Relaxed structures from a DFT study of an O vacancy near the interface of SiO2 on Si3N4

They can include metastable forms and reference structures, such as a clean host or a free molecule. Learned potentials proposed many of the starting structures, and made any amorphous part.

A periodic cell (H11N81O74Si97), relaxed in r2SCAN:
263
Lattice="11.3 0 0 0 11.3 0 0.0291 0.0511 25.4063" pbc="T T T"
O 6.294 10.141 0.118
Si 6.857 8.619 0.228
O 9.017 5.881 0.33
N 1.786 6.47 0.335
Si 3.205 9.71 0.28
O 10.494 10.588 0.308
N 10.703 7.866 0.432
Si 9.621 2.259 0.668
O 4.997 5.913 0.761
N 4.176 8.354 0.808
O 11.073 2.954 0.918
N 1.663 9.264 0.855
Si 1.146 2.026 1.016
Si 6.135 4.795 1.05
N 3.765 11.137 1.053
N 8.291 3.101 1.275
Si 3.477 3.833 1.295
Si 5.5 10.914 1.258
Si 10.002 6.604 1.395
N 6.261 1.04 1.597
O 2.553 2.539 1.63
N 5.088 3.511 1.691
N 9.258 0.873 1.807
N 6.619 7.964 1.818
Si 10.619 11.131 1.867
N 11.204 5.503 1.992
Si 1.526 6.129 1.956
Si 7.769 1.596 2.06
N 0.677 0.889 2.185
N 2.722 4.96 2.324
N 7.109 5.283 2.409
Si 5.023 8.417 2.365
Si 1.299 9.19 2.559
Si 5.512 2.161 2.703
Si 8.033 3.893 2.79
N 10.979 9.775 2.841
N 5.196 10.06 2.779
Si 7.389 6.924 2.94
N 9.145 7.099 2.887
H 10.264 9.059 2.931
Si 3.745 11.022 2.858
N 1.477 7.541 3.067
N 7.069 2.547 3.399
Si 10.981 4.609 3.444
H 3.616 6.899 3.474
N 2.379 10.182 3.494
N 4.297 1.27 3.61
N 0.884 3.422 3.728
N 9.49 3.84 3.725
N 4.403 7.492 3.688
Si 0.714 1.69 3.809
Si 2.39 4.24 3.839
H 9.727 1.846 4.076
N 10.472 1.268 4.434
Si 9.659 6.715 4.527
N 11.163 5.992 4.633
N 6.829 7.373 4.575
N 2.419 5.665 4.728
Si 1.345 6.917 4.719
N 1.961 1.136 4.892
N 3.441 3.521 4.984
Si 3.527 1.858 5.097
N 8.443 5.546 5.114
Si 1.898 10.709 5.087
H 7.413 2.448 5.206
Si 5.246 7.208 5.157
Si 9.034 4.008 5.448
N 0.334 10.399 5.668
Si 10.291 0.304 5.776
N 9.27 7.776 5.843
Si 7.79 6.839 5.92
N 8.07 2.696 5.957
Si 3.313 4.982 5.957
N 4.872 5.663 6.021
N 1.86 7.694 6.21
N 3.081 10.139 6.23
N 8.929 10.678 6.281
H 10.869 4.974 6.354
H 5.562 10.676 6.411
N 10.189 4.278 6.64
N 5.075 8.273 6.557
N 4.179 1.532 6.681
Si 3.362 8.52 6.796
Si 9.304 9.077 6.896
Si 4.291 11.128 6.965
N 10.751 0.85 7.308
N 2.289 5.163 7.374
Si 5.799 5.267 7.435
N 7.013 6.55 7.4
Si 0.372 10.635 7.375
Si 7.478 2.481 7.552
N 6.072 3.538 7.651
Si 1.836 6.788 7.742
N 7.71 9.156 7.759
Si 7.999 10.893 7.764
N 6.809 0.862 7.924
Si 6.34 8.133 7.861
N 10.773 9.284 7.955
Si 4.683 2.545 8.092
N 1.642 0.202 8.154
Si 10.265 3.787 8.238
N 0.6 3.152 8.274
N 3.176 7.686 8.327
Si 0.541 1.488 8.416
N 8.937 2.71 8.509
Si 1.97 4.058 8.638
N 4.23 10.841 8.697
N 3.28 3.087 8.896
N 4.913 5.542 8.856
N 0.595 6.95 8.948
Si 5.677 0.367 9.245
N 8.89 11.172 9.209
Si 0.253 8.606 9.308
Si 2.609 10.964 9.444
Si 4.306 7.015 9.451
N 5.629 8.146 9.476
Si 9.413 1.473 9.609
N 10.233 4.851 9.584
H 5.287 4.981 9.615
N 5.112 1.857 9.719
N 1.71 9.544 9.882
N 11.099 1.277 9.984
H 9.368 4.858 10.104
N 1.718 4.824 10.174
Si 0.255 5.734 10.207
N 6.481 10.651 10.316
Si 3.584 2.295 10.435
N 2.428 0.991 10.681
Si 8.067 11.186 10.703
N 10.911 8.692 10.897
Si 5.885 9.138 10.859
N 8.451 1.59 11.007
N 3.87 6.492 11.046
H 8.805 7.051 11.036
Si 0.66 0.879 11.392
Si 2.934 5.016 11.366
Si 1.179 9.222 11.48
N 3.672 3.469 11.742
N 11.171 6.251 11.84
Si 9.98 7.543 11.767
O 7.067 8.747 11.944
N 4.486 9.174 11.928
Si 3.772 7.639 12.331
N 0.946 10.69 12.29
N 8.726 10.77 12.263
N 2.042 8.017 12.415
Si 9.096 1.191 12.522
N 10.802 1.639 12.626
O 2.235 5.415 12.791
Si 1.153 6.614 12.941
O 5.611 4.728 12.961
Si 7.467 9.933 13.031
N 6.112 11.06 13.063
Si 4.521 3.538 13.301
N 9.628 8.164 13.322
Si 4.628 10.244 13.333
H 10.195 8.983 13.52
O 3.276 11.123 13.536
O 8.047 1.655 13.702
O 5.396 2.235 13.65
N 4.666 7.049 13.77
Si 1.706 10.771 13.811
Si 6.024 5.959 13.929
O 7.476 6.743 13.89
Si 6.518 1.147 13.991
Si 0.132 1.949 14.169
O 1.181 3.168 14.293
O 0.829 6.878 14.521
Si 8.448 7.912 14.535
O 0.952 0.621 14.624
O 3.603 3.778 14.67
O 1.493 9.445 14.681
N 7.605 9.419 14.683
N 4.868 9.544 14.915
O 10.269 2.23 15.239
O 6.23 5.165 15.342
Si 4.522 7.918 15.26
O 6.42 0.517 15.502
Si 2.26 3.332 15.513
Si 1.518 8.031 15.452
Si 6.311 10.175 15.652
O 3.041 7.646 15.833
O 9.199 7.655 15.946
O 2.469 1.874 16.252
O 5.637 7.397 16.35
O 1.569 4.327 16.663
Si 6.353 5.973 16.734
Si 10.251 2.01 16.834
O 0.786 8.253 16.867
O 10.596 5.777 17.114
O 8.753 1.552 17.156
O 0.101 0.965 17.251
Si 9.337 6.772 17.298
O 6.184 9.937 17.261
Si 1.708 0.9 17.353
O 7.846 6.099 17.367
O 1.982 10.582 17.42
O 10.584 3.334 17.678
Si 0.278 4.613 17.707
O 5.485 5.133 17.763
Si 1.216 9.285 18.057
O 4.697 2.784 18.343
Si 7.98 1.781 18.546
O 7.291 3.249 18.609
Si 5.84 10.764 18.618
O 4.38 0.15 18.738
O 6.83 0.705 18.707
O 2.267 1.555 18.729
Si 5.809 3.9 18.741
O 9.633 7.569 18.689
O 11.108 9.738 18.73
Si 3.839 1.636 19.108
O 2.152 8.463 19.114
Si 9.986 8.9 19.552
O 9.065 1.459 19.692
O 8.575 9.645 19.791
O 6.031 9.843 19.943
Si 0.667 4.861 20.141
O 3.831 6.564 20.133
O 5.723 4.603 20.19
Si 2.465 7.436 20.343
O 1.852 3.799 20.498
O 1.22 6.378 20.488
O 3.943 2.124 20.645
Si 7.366 9.865 20.866
Si 4.807 5.625 21.048
O 10.621 8.771 21.05
O 10.637 4.481 21.088
Si 8.957 0.995 21.238
Si 3.087 3.265 21.41
O 7.647 0.045 21.514
O 10.234 0.085 21.634
O 2.747 8.329 21.678
O 3.901 4.582 21.908
O 8.918 2.432 21.986
O 5.753 6.551 21.956
O 7.26 8.722 22.006
Si 10.837 9.976 22.145
Si 10.022 3.578 22.341
O 1.12 10.259 22.377
O 2.578 2.492 22.708
O 11.248 2.712 22.92
Si 6.782 7.412 22.856
Si 2.151 9.141 22.935
O 8.071 6.509 23.25
O 10.112 9.46 23.49
Si 1.359 2.965 23.622
O 9.341 4.383 23.582
O 1.418 4.641 23.717
O 1.219 8.111 23.776
O 3.655 6.553 23.985
O 3.212 9.744 24.025
Si 8.337 5.371 24.387
N 6.09 7.788 24.377
Si 2.517 5.508 24.555
H 9.525 1.842 24.696
O 1.473 1.908 24.85
O 6.93 4.763 24.982
Si 4.687 7.162 25.117
Si 9.947 9.265 25.08
O 3.335 4.241 25.153
O 8.43 8.873 25.342
Si 1.053 7.981 25.374

A periodic cell (H11N81O74Si97, charge +2), relaxed in r2SCAN:
263
Lattice="11.3 0 0 0 11.3 0 0.0291 0.0511 25.4063" pbc="T T T"
O 6.292 10.148 0.135
Si 6.876 8.635 0.242
N 1.75 6.557 0.251
Si 3.232 9.766 0.35
O 8.967 5.915 0.39
N 10.682 7.902 0.411
O 10.48 10.606 0.376
O 11.119 2.638 0.532
Si 9.572 2.114 0.605
O 4.922 5.917 0.706
N 4.206 8.4 0.808
Si 1.134 1.71 0.872
N 1.678 9.325 0.886
Si 3.359 3.821 1.071
Si 6.047 4.806 1.062
N 3.793 11.171 1.108
O 2.497 2.461 1.218
N 8.368 3.079 1.282
Si 5.527 10.934 1.29
Si 9.998 6.627 1.407
N 6.261 1.078 1.574
N 4.977 3.508 1.568
N 6.636 7.973 1.82
N 9.219 0.824 1.876
N 11.199 5.487 1.929
Si 1.518 6.123 1.871
Si 10.585 11.106 1.969
Si 7.757 1.615 2.099
N 0.661 0.852 2.244
N 2.672 4.9 2.198
N 7.063 5.283 2.394
Si 5.054 8.445 2.384
Si 5.461 2.208 2.635
Si 1.319 9.196 2.59
Si 8.035 3.914 2.759
N 5.231 10.083 2.811
Si 7.391 6.917 2.945
N 9.149 7.095 2.895
N 10.984 9.731 2.889
Si 3.769 11.034 2.897
N 1.49 7.525 3.008
H 10.282 9.007 3
N 7.01 2.617 3.362
Si 10.991 4.612 3.408
H 3.61 6.942 3.469
N 2.4 10.18 3.522
N 4.271 1.31 3.575
N 0.905 3.422 3.661
N 9.491 3.861 3.704
N 4.418 7.507 3.679
Si 0.717 1.705 3.815
Si 2.417 4.245 3.761
H 9.728 1.865 4.092
N 10.477 1.297 4.454
Si 9.672 6.714 4.538
N 2.457 5.675 4.641
N 11.181 5.989 4.596
N 6.838 7.38 4.571
Si 1.364 6.91 4.671
N 1.965 1.155 4.899
N 3.452 3.538 4.935
Si 3.53 1.88 5.084
N 8.453 5.556 5.116
Si 1.901 10.731 5.106
H 7.384 2.483 5.213
Si 5.255 7.219 5.153
Si 9.04 4.014 5.432
N 0.339 10.428 5.686
Si 10.297 0.33 5.796
N 9.287 7.782 5.85
N 8.07 2.705 5.943
Si 3.314 4.997 5.907
Si 7.8 6.851 5.921
N 4.869 5.679 6.008
N 1.877 7.695 6.16
N 3.083 10.161 6.242
H 10.917 4.926 6.327
N 8.943 10.691 6.288
H 5.571 10.688 6.408
N 5.084 8.292 6.545
N 10.21 4.259 6.616
N 4.195 1.55 6.658
Si 3.37 8.535 6.771
Si 9.319 9.089 6.903
Si 4.302 11.147 6.961
N 10.752 0.872 7.333
N 2.276 5.176 7.324
Si 5.795 5.288 7.424
N 7.011 6.569 7.397
Si 0.376 10.66 7.392
Si 7.485 2.5 7.545
N 6.08 3.562 7.634
Si 1.834 6.805 7.705
N 7.724 9.174 7.768
Si 8.013 10.911 7.765
N 6.821 0.879 7.918
Si 6.346 8.157 7.853
N 10.788 9.303 7.97
Si 4.697 2.565 8.062
N 1.644 0.227 8.177
Si 10.27 3.804 8.227
N 0.604 3.173 8.28
N 3.166 7.708 8.299
Si 0.544 1.514 8.433
N 8.935 2.736 8.515
Si 1.98 4.079 8.605
N 4.242 10.868 8.695
N 4.901 5.567 8.843
N 3.285 3.097 8.856
N 0.612 6.974 8.94
Si 5.69 0.392 9.234
N 8.899 11.207 9.217
Si 0.279 8.626 9.316
Si 4.299 7.048 9.425
Si 2.631 10.987 9.446
N 5.618 8.181 9.464
Si 9.41 1.511 9.629
N 10.247 4.869 9.57
H 5.291 5.021 9.605
N 5.13 1.887 9.694
N 1.736 9.572 9.907
N 11.103 1.321 10.02
H 9.355 4.965 10.034
N 1.741 4.843 10.151
Si 0.273 5.75 10.185
N 6.481 10.679 10.324
Si 3.607 2.328 10.395
N 2.452 1.026 10.694
Si 8.069 11.202 10.699
Si 5.871 9.168 10.849
N 10.938 8.716 10.911
N 8.451 1.605 11.039
N 3.869 6.541 11.03
H 8.819 7.083 11.054
Si 2.96 5.053 11.333
Si 0.705 0.912 11.392
Si 1.197 9.254 11.497
N 3.764 3.53 11.672
N 11.193 6.264 11.828
Si 10.007 7.564 11.772
O 7.038 8.746 11.945
N 4.468 9.227 11.931
Si 3.79 7.673 12.322
N 0.945 10.731 12.32
N 8.721 10.762 12.256
N 2.058 8.048 12.448
Si 9.103 1.169 12.535
N 10.77 1.672 12.692
O 2.261 5.421 12.775
O 5.762 4.79 12.88
Si 1.178 6.622 12.916
Si 7.45 9.935 13.014
Si 4.702 3.57 13.148
N 6.109 11.072 13.082
N 9.677 8.192 13.337
Si 4.601 10.283 13.345
O 5.57 2.276 13.503
H 10.216 9.039 13.493
O 3.229 11.147 13.63
N 4.721 7.066 13.743
O 8.148 1.598 13.806
Si 6.092 5.996 13.907
O 7.546 6.771 13.941
Si 1.649 10.775 13.866
Si 6.577 1.144 13.994
O 1.51 2.897 13.962
Si 0.218 1.969 14.156
O 0.84 6.843 14.509
Si 8.492 7.975 14.545
O 3.822 3.729 14.563
O 0.786 0.561 14.735
O 1.436 9.439 14.721
N 7.615 9.453 14.673
N 4.868 9.56 14.915
Si 2.478 3.181 15.244
Si 4.557 7.923 15.234
O 6.245 5.175 15.324
Si 1.541 7.997 15.428
O 6.411 0.547 15.516
O 10.759 2.793 15.514
Si 6.314 10.191 15.631
O 3.07 7.635 15.783
O 9.221 7.778 15.99
O 1.614 4.342 16.102
O 2.513 1.832 16.206
O 5.66 7.406 16.341
Si 0.084 4.334 16.563
O 10.482 5.629 16.661
Si 6.371 5.983 16.714
O 0.853 8.147 16.881
Si 10.456 2.079 17.067
O 8.903 1.809 17.195
Si 9.375 6.751 17.216
O 6.2 9.918 17.236
Si 1.805 0.818 17.334
O 0.17 0.891 17.302
O 7.885 6.102 17.335
O 2.06 10.495 17.44
O 11 3.412 17.834
O 5.508 5.171 17.782
Si 1.301 9.169 18.064
O 4.67 2.785 18.372
Si 7.984 1.862 18.545
O 6.967 0.658 18.585
O 7.232 3.282 18.647
O 9.882 7.395 18.646
Si 5.931 10.739 18.602
O 2.322 1.492 18.71
O 11.194 9.656 18.724
O 4.491 0.151 18.814
Si 5.744 3.934 18.77
Si 3.873 1.612 19.151
O 2.149 8.289 19.167
Si 10.146 8.755 19.565
O 9.03 1.578 19.737
O 8.695 9.388 19.832
O 6.158 9.779 19.894
O 5.552 4.56 20.231
O 3.693 6.493 20.616
Si 2.387 7.463 20.559
O 3.898 2.059 20.699
O 1.129 6.429 20.835
Si 7.456 9.688 20.856
O 1.835 3.823 21.045
O 10.857 8.841 21.093
Si 8.938 0.97 21.232
Si 4.759 5.455 21.314
O 10.297 0.117 21.479
O 7.739 11.192 21.474
Si 3.101 3.039 21.704
Si 0.952 5.04 21.691
O 2.585 8.683 21.667
O 10.743 4.424 21.802
O 7.324 8.531 21.979
O 8.921 2.305 22.146
O 5.825 6.339 22.109
O 4.038 4.277 22.221
Si 10.828 10.073 22.16
O 1.114 10.766 22.655
O 2.551 1.945 22.795
Si 10.075 3.273 22.759
Si 6.879 7.252 22.922
Si 2.186 9.399 23.038
O 11.275 2.181 23.092
O 1.473 5.383 23.189
O 8.155 6.299 23.292
Si 1.238 1.233 23.366
O 10.098 9.62 23.495
O 1.163 8.417 23.791
O 3.687 6.751 23.928
O 9.367 4.063 23.986
O 3.281 9.925 24.077
Si 2.49 5.725 24.388
N 6.173 7.759 24.395
Si 8.345 5.23 24.522
H 9.227 1.577 24.724
O 1.401 0.878 24.905
O 3.102 4.342 24.949
O 6.888 4.709 25.032
Si 4.722 7.224 25.113
Si 9.933 9.319 25.104
O 8.425 8.912 25.281
Si 1.031 8.091 25.392

A periodic cell (H11N81O74Si97, charge +1, net moment 1 μB), relaxed in r2SCAN:
263
Lattice="11.3 0 0 0 11.3 0 0.0291 0.0511 25.4063" pbc="T T T"
O 6.316 10.145 0.122
N 1.77 6.557 0.243
Si 6.893 8.628 0.236
Si 3.252 9.766 0.335
O 8.983 5.923 0.384
N 10.703 7.899 0.407
O 10.491 10.605 0.377
O 11.141 2.643 0.53
Si 9.595 2.118 0.607
O 4.938 5.916 0.703
N 4.225 8.4 0.801
Si 1.153 1.708 0.868
N 1.697 9.327 0.872
Si 3.378 3.819 1.06
Si 6.065 4.807 1.061
N 3.819 11.171 1.087
O 2.521 2.456 1.199
N 8.39 3.084 1.278
Si 5.552 10.935 1.276
Si 10.02 6.625 1.404
N 6.287 1.08 1.559
N 4.996 3.507 1.557
N 6.655 7.97 1.814
N 9.241 0.829 1.876
N 11.221 5.484 1.919
Si 1.539 6.123 1.864
Si 10.605 11.107 1.971
Si 7.779 1.619 2.094
N 0.682 0.853 2.239
N 2.69 4.896 2.185
N 7.083 5.284 2.39
Si 5.075 8.447 2.381
Si 5.483 2.208 2.623
Si 1.343 9.197 2.58
Si 8.058 3.916 2.76
N 5.255 10.087 2.795
Si 7.415 6.918 2.943
N 9.173 7.094 2.887
N 11.008 9.728 2.88
Si 3.791 11.038 2.879
N 1.516 7.525 2.995
H 10.307 9.005 3.003
N 7.029 2.618 3.355
Si 11.017 4.61 3.402
H 3.641 6.944 3.48
N 2.425 10.185 3.5
N 4.293 1.312 3.553
N 0.931 3.42 3.652
N 9.517 3.857 3.696
N 4.448 7.514 3.681
Si 0.743 1.702 3.817
Si 2.443 4.245 3.754
H 9.755 1.862 4.114
N 10.506 1.284 4.456
Si 9.701 6.71 4.533
N 2.491 5.678 4.624
N 11.212 5.989 4.582
N 6.872 7.382 4.564
Si 1.396 6.912 4.664
N 2 1.155 4.884
N 3.484 3.541 4.919
Si 3.564 1.882 5.071
N 8.48 5.551 5.105
Si 1.94 10.729 5.097
H 7.421 2.466 5.239
Si 5.293 7.225 5.157
Si 9.073 4.01 5.432
N 0.381 10.42 5.669
Si 10.337 0.321 5.807
N 9.32 7.777 5.839
N 8.127 2.689 5.946
Si 3.35 5.002 5.896
Si 7.834 6.85 5.918
N 4.909 5.679 5.996
N 1.913 7.698 6.146
N 3.145 10.156 6.199
H 10.944 4.934 6.332
H 5.65 10.712 6.26
N 8.989 10.677 6.305
N 5.13 8.298 6.544
N 4.258 1.547 6.622
N 10.243 4.255 6.607
Si 3.412 8.536 6.762
Si 9.363 9.076 6.908
Si 4.4 11.133 6.885
N 10.799 0.848 7.34
N 2.309 5.175 7.302
Si 5.843 5.279 7.415
N 7.049 6.569 7.389
Si 0.423 10.644 7.381
Si 7.558 2.478 7.561
N 6.147 3.558 7.61
Si 1.864 6.802 7.694
N 7.78 9.161 7.79
Si 8.099 10.901 7.816
N 6.892 0.854 7.901
Si 6.391 8.156 7.868
N 10.834 9.286 7.949
Si 4.753 2.567 8.029
N 1.698 0.201 8.148
N 0.659 3.144 8.227
Si 10.322 3.768 8.212
N 3.204 7.698 8.278
Si 0.588 1.486 8.456
N 9.01 2.689 8.525
Si 2.016 4.064 8.579
N 4.338 10.821 8.602
N 3.346 3.111 8.829
N 4.944 5.561 8.826
N 0.634 6.968 8.912
Si 5.747 0.374 9.197
Si 0.321 8.623 9.307
N 8.958 11.193 9.284
Si 4.329 7.034 9.416
Si 2.727 10.929 9.374
N 10.26 4.871 9.524
N 5.646 8.168 9.469
N 5.204 1.884 9.632
H 5.307 5 9.59
Si 9.49 1.502 9.717
N 1.785 9.547 9.883
N 11.198 1.335 10.061
N 1.742 4.839 10.108
H 9.427 4.794 10.091
Si 0.275 5.748 10.152
N 6.497 10.675 10.324
Si 3.693 2.307 10.352
N 2.661 0.923 10.58
Si 8.074 11.229 10.749
N 10.954 8.736 10.886
Si 5.87 9.171 10.856
N 8.414 1.631 11.038
N 3.866 6.517 11.003
H 8.822 7.126 10.974
Si 2.94 5.036 11.302
Si 1.011 1.043 11.381
Si 1.204 9.298 11.483
N 3.73 3.512 11.648
Si 9.996 7.59 11.726
N 11.174 6.276 11.782
N 4.44 9.191 11.912
O 7.02 8.76 11.966
Si 3.764 7.641 12.299
N 0.955 10.784 12.277
N 2.044 8.05 12.437
N 8.621 10.851 12.354
Si 8.893 1.306 12.648
O 2.236 5.43 12.734
O 5.727 4.686 12.934
Si 1.147 6.628 12.884
N 10.361 1.941 12.99
Si 7.374 9.961 13.046
N 5.993 11.037 13.095
Si 4.562 3.558 13.19
N 9.623 8.208 13.292
Si 4.511 10.231 13.344
H 10.129 9.077 13.444
O 5.195 2.151 13.586
N 4.69 7.006 13.725
O 3.177 11.119 13.66
O 7.788 1.728 13.793
Si 6.065 5.94 13.905
O 7.509 6.737 13.906
Si 1.572 10.835 13.852
Si 6.323 1.118 14.032
O 1.381 3.054 14.075
Si 0.111 2.069 14.179
O 0.763 6.857 14.467
Si 8.444 7.956 14.506
O 3.71 3.852 14.601
O 0.757 0.653 14.712
N 7.538 9.419 14.69
O 1.313 9.479 14.694
N 4.789 9.495 14.911
Si 4.481 7.863 15.208
Si 2.391 3.269 15.319
O 6.245 5.161 15.343
Si 1.454 8.027 15.376
O 6.242 0.485 15.549
Si 6.22 10.13 15.64
O 10.758 2.909 15.7
O 2.976 7.617 15.717
O 9.187 7.733 15.946
O 2.48 1.879 16.239
O 1.595 4.392 16.281
O 5.555 7.365 16.354
Si 0.041 4.319 16.681
Si 6.324 5.978 16.726
O 10.433 5.621 16.753
O 0.806 8.172 16.857
O 8.892 1.795 17.241
Si 10.444 2.118 17.181
Si 9.328 6.758 17.217
Si 1.78 0.84 17.335
O 6.134 9.86 17.256
O 0.148 0.908 17.351
O 7.822 6.147 17.374
O 2.041 10.51 17.42
O 5.471 5.143 17.786
O 10.965 3.431 18.005
Si 1.28 9.183 18.034
O 4.648 2.759 18.383
O 6.944 0.619 18.579
Si 7.948 1.835 18.561
O 9.829 7.441 18.639
Si 5.9 10.706 18.608
O 2.304 1.468 18.738
O 7.199 3.255 18.669
O 11.189 9.677 18.727
O 4.469 0.125 18.849
Si 5.715 3.913 18.773
O 2.129 8.291 19.142
Si 3.853 1.59 19.165
Si 10.128 8.784 19.553
O 8.98 1.563 19.771
O 8.692 9.444 19.847
O 6.143 9.765 19.918
O 5.532 4.551 20.232
Si 2.376 7.47 20.533
O 3.687 6.503 20.609
O 3.895 2.052 20.713
O 1.125 6.43 20.827
Si 7.446 9.697 20.87
O 1.833 3.823 21.045
O 10.846 8.85 21.086
Si 8.91 0.968 21.264
Si 4.75 5.46 21.306
O 10.277 0.122 21.505
O 7.711 11.192 21.52
O 2.579 8.69 21.646
Si 3.1 3.042 21.706
Si 0.953 5.043 21.684
O 10.745 4.425 21.805
O 7.337 8.523 21.98
O 5.826 6.339 22.099
O 8.913 2.308 22.172
O 4.029 4.287 22.224
Si 10.824 10.074 22.157
O 1.116 10.769 22.649
O 2.552 1.954 22.805
Si 10.08 3.273 22.762
Si 6.886 7.244 22.914
Si 2.191 9.4 23.023
O 11.279 2.179 23.09
O 1.48 5.388 23.183
O 8.161 6.288 23.282
Si 1.24 1.231 23.364
O 10.113 9.612 23.499
O 1.177 8.414 23.782
O 3.703 6.751 23.922
O 9.387 4.067 23.994
O 3.293 9.921 24.06
Si 2.504 5.724 24.377
N 6.188 7.752 24.39
Si 8.359 5.231 24.521
H 9.25 1.578 24.726
O 1.405 0.871 24.901
O 3.119 4.343 24.938
O 6.903 4.708 25.03
Si 4.736 7.221 25.109
Si 9.95 9.315 25.107
O 8.443 8.9 25.28
Si 1.051 8.091 25.384
